Relaxed surfaces of Mo2O3 (Ia-3)

Miller indices refer to the conventional cell with roughly a = 9.9 Å. A slab's termination, or an adsorbate's site, needn't be the most stable one. Unless it was free, the lattice is the bulk crystal's, which may come from another functional.

A (111) slab with CO added as an adsorbate (1 C, 48 Mo and 73 O atoms), relaxed in r2SCAN+U with the first 40 atoms held:
122
Lattice="14.0335 0 0 -7.0111 12.2957 0 0 0 22.4604" pbc="T T F"
O 12.401 1.122 6.341
O 1.71 0.975 6.364
O 6.846 10.286 6.405
O 0.242 10.105 6.515
O 8.89 0.926 6.638
O -1.866 7.357 6.583
O 1.557 6.986 6.662
O 8.779 7.351 6.688
O 3.169 4.071 6.83
O 3.401 10.583 6.788
O 0.371 4.018 6.872
O -3.697 9.839 6.898
Mo 0.019 12.221 6.867
Mo -0.286 6.048 6.982
Mo 1.986 9.116 7
Mo -1.631 9.393 7.007
Mo 7.006 12.274 7.108
Mo -3.577 6.274 7.215
Mo -3.796 11.928 7.185
Mo 10.755 0.254 7.298
Mo 1.777 2.69 7.293
Mo -1.427 2.939 7.302
Mo 3.292 6.122 7.277
Mo 8.425 9.325 7.3
O 6.631 2.008 7.536
Mo 8.683 2.643 7.54
Mo 4.9 3.253 7.528
O -2.036 4.876 7.542
Mo 5.171 9.639 7.457
O 5.41 5.348 7.648
Mo 7.347 6.306 7.6
O -1.854 11.48 7.643
O 3.838 8.11 7.687
O 8.878 4.839 7.756
O 3.638 1.585 7.852
O 10.74 2.327 8.022
O 6.647 8.259 8.063
O 0.043 1.814 8.19
O -5.453 11.251 8.214
O 5.388 11.54 8.171
O 0.155 6.055 8.966
O -1.71 8.864 8.975
O 1.518 8.954 8.965
O -3.453 6.267 9.248
O 3.241 5.728 9.288
O 0.249 11.906 9.293
O 1.907 3.125 9.363
O 5.269 3.147 9.534
O 3.103 12.104 9.491
O 8.562 2.807 9.597
Mo -1.664 4.98 9.591
Mo 6.772 1.636 9.717
O 7.29 5.996 9.66
O 8.96 8.779 9.666
Mo -1.611 10.908 9.678
Mo 5.278 5.275 9.799
Mo 3.174 7.851 9.755
Mo 3.522 1.856 9.936
Mo 9.108 4.886 9.915
Mo -0.025 7.961 9.98
Mo 10.504 1.833 10.073
Mo 6.987 8.141 10.143
Mo 4.881 11.076 10.079
Mo 0.219 2.024 10.224
O 1.8 0.604 10.287
Mo 1.534 5.012 10.291
Mo -3.215 8.057 10.298
O 6.839 10.309 10.328
Mo -5.131 10.794 10.254
O 12.459 0.849 10.407
Mo 1.627 11.023 10.42
O 5.075 0.536 10.548
O 10.895 3.882 10.496
O 5.046 7.255 10.506
O -0.305 4.022 10.697
O 3.383 9.693 10.739
O -3.137 10.126 10.885
O -1.539 6.894 11.001
O 1.625 7.048 11.028
O -0.167 9.874 10.971
O 6.921 1.816 11.771
O 8.613 4.383 11.827
O 5.47 4.664 11.795
O 3.357 2.024 12.023
O 10.309 1.192 12.112
O 7.437 7.665 12.136
O 5.136 11.056 12.23
Mo 2.112 0.305 12.285
O 1.857 4.433 12.304
Mo 6.681 9.596 12.287
O 0.406 1.572 12.375
O -3.835 7.804 12.366
O -5.41 10.509 12.4
Mo 12.38 0.944 12.462
O 1.986 11.041 12.482
Mo 5.186 0.917 12.632
Mo 10.283 3.312 12.603
Mo 8.862 6.244 12.624
Mo 8.382 0.674 12.68
Mo 5.61 6.606 12.667
Mo 3.779 3.97 12.765
Mo 3.537 9.656 12.788
Mo 7.003 3.63 12.898
Mo 1.64 6.508 12.992
Mo -1.978 6.771 12.98
Mo -3.417 9.76 12.97
Mo 0.246 9.856 12.964
Mo -0.003 3.674 13.082
O 3.697 6.043 13.11
O -3.231 11.85 13.149
O -0.431 11.888 13.07
O 10.636 5.267 13.161
O 5.247 8.603 13.245
O 12.169 2.69 13.302
O -1.546 8.876 13.291
O -0.245 5.77 13.449
O 1.835 8.55 13.398
O 8.631 2.489 13.624
O 5.255 2.609 13.591
O 7.168 5.601 13.64
C -3.857 9.51 14.983
O -4.098 9.419 16.094

A (111) slab (48 Mo and 72 O atoms), relaxed in r2SCAN+U with the first 40 atoms held:
120
Lattice="14.0335 0 0 -7.0111 12.2957 0 0 0 22.4604" pbc="T T F"
O 12.401 1.122 6.341
O 1.71 0.975 6.364
O 6.846 10.286 6.405
O 0.242 10.105 6.515
O 8.89 0.926 6.638
O -1.866 7.357 6.583
O 1.557 6.986 6.662
O 8.779 7.351 6.688
O 3.169 4.071 6.83
O 3.401 10.583 6.788
O 0.371 4.018 6.872
O -3.697 9.839 6.898
Mo 0.019 12.221 6.867
Mo -0.286 6.048 6.982
Mo 1.986 9.116 7
Mo -1.631 9.393 7.007
Mo 7.006 12.274 7.108
Mo -3.577 6.274 7.215
Mo -3.796 11.928 7.185
Mo 10.755 0.254 7.298
Mo 1.777 2.69 7.293
Mo -1.427 2.939 7.302
Mo 3.292 6.122 7.277
Mo 8.425 9.325 7.3
O 6.631 2.008 7.536
Mo 8.683 2.643 7.54
Mo 4.9 3.253 7.528
O -2.036 4.876 7.542
Mo 5.171 9.639 7.457
O 5.41 5.348 7.648
Mo 7.347 6.306 7.6
O -1.854 11.48 7.643
O 3.838 8.11 7.687
O 8.878 4.839 7.756
O 3.638 1.585 7.852
O 10.74 2.327 8.022
O 6.647 8.259 8.063
O 0.043 1.814 8.19
O -5.453 11.251 8.214
O 5.388 11.54 8.171
O 0.168 6.05 8.963
O -1.664 8.852 8.972
O 1.526 8.915 8.96
O 3.243 5.695 9.284
O -3.467 6.312 9.268
O 0.35 11.929 9.274
O 1.92 3.103 9.364
O 5.279 3.125 9.53
O 3.119 12.117 9.495
O 8.587 2.796 9.59
Mo -1.668 5.02 9.593
Mo 6.8 1.636 9.703
O 7.283 5.962 9.656
Mo 3.172 7.812 9.747
O 8.943 8.766 9.686
Mo -1.473 10.903 9.653
Mo 5.275 5.24 9.803
Mo 3.541 1.837 9.934
Mo 9.109 4.875 9.917
Mo 0 7.937 9.992
Mo 10.521 1.838 10.098
Mo 6.985 8.091 10.147
Mo 4.873 11.065 10.085
Mo 0.237 2.001 10.232
Mo -5.218 10.801 10.25
O 1.827 0.597 10.271
Mo 1.533 4.986 10.284
Mo -3.204 8.142 10.321
O 6.79 10.244 10.319
O 12.476 0.833 10.422
Mo 1.676 11.021 10.437
O 5.114 0.516 10.503
O 10.905 3.889 10.475
O 5.04 7.22 10.505
O -3.187 10.245 10.646
O -0.309 4.006 10.668
O 3.393 9.656 10.733
O -1.549 6.904 11.004
O 1.636 7.013 11.041
O -0.114 9.846 11.002
O 6.953 1.748 11.762
O 8.616 4.289 11.806
O 5.474 4.589 11.793
O 3.371 1.937 12.025
O 10.338 1.104 12.11
O 7.45 7.587 12.13
O 5.149 10.985 12.236
Mo 2.116 0.192 12.254
O 1.88 4.368 12.283
Mo 6.695 9.522 12.278
O 0.426 1.499 12.373
O -3.821 7.656 12.356
O -5.377 10.399 12.356
Mo 12.408 0.866 12.478
Mo 10.301 3.218 12.534
O 1.999 10.961 12.505
Mo 5.209 0.843 12.604
Mo 8.862 6.143 12.603
Mo -3.258 9.64 12.607
Mo 8.403 0.6 12.675
Mo 5.622 6.532 12.66
Mo 3.793 3.883 12.772
Mo 3.561 9.581 12.785
Mo 7.013 3.552 12.894
Mo 0.018 3.603 13.047
Mo 1.675 6.431 12.995
Mo -1.976 6.646 12.971
Mo 0.278 9.78 13.002
O -3.185 11.731 13.028
O 10.644 5.156 13.145
O 3.719 5.961 13.13
O -0.398 11.818 13.071
O 12.185 2.63 13.281
O 5.268 8.531 13.251
O -1.546 8.793 13.28
O -0.22 5.694 13.43
O 1.861 8.477 13.42
O 8.665 2.418 13.601
O 5.274 2.525 13.587
O 7.165 5.519 13.635
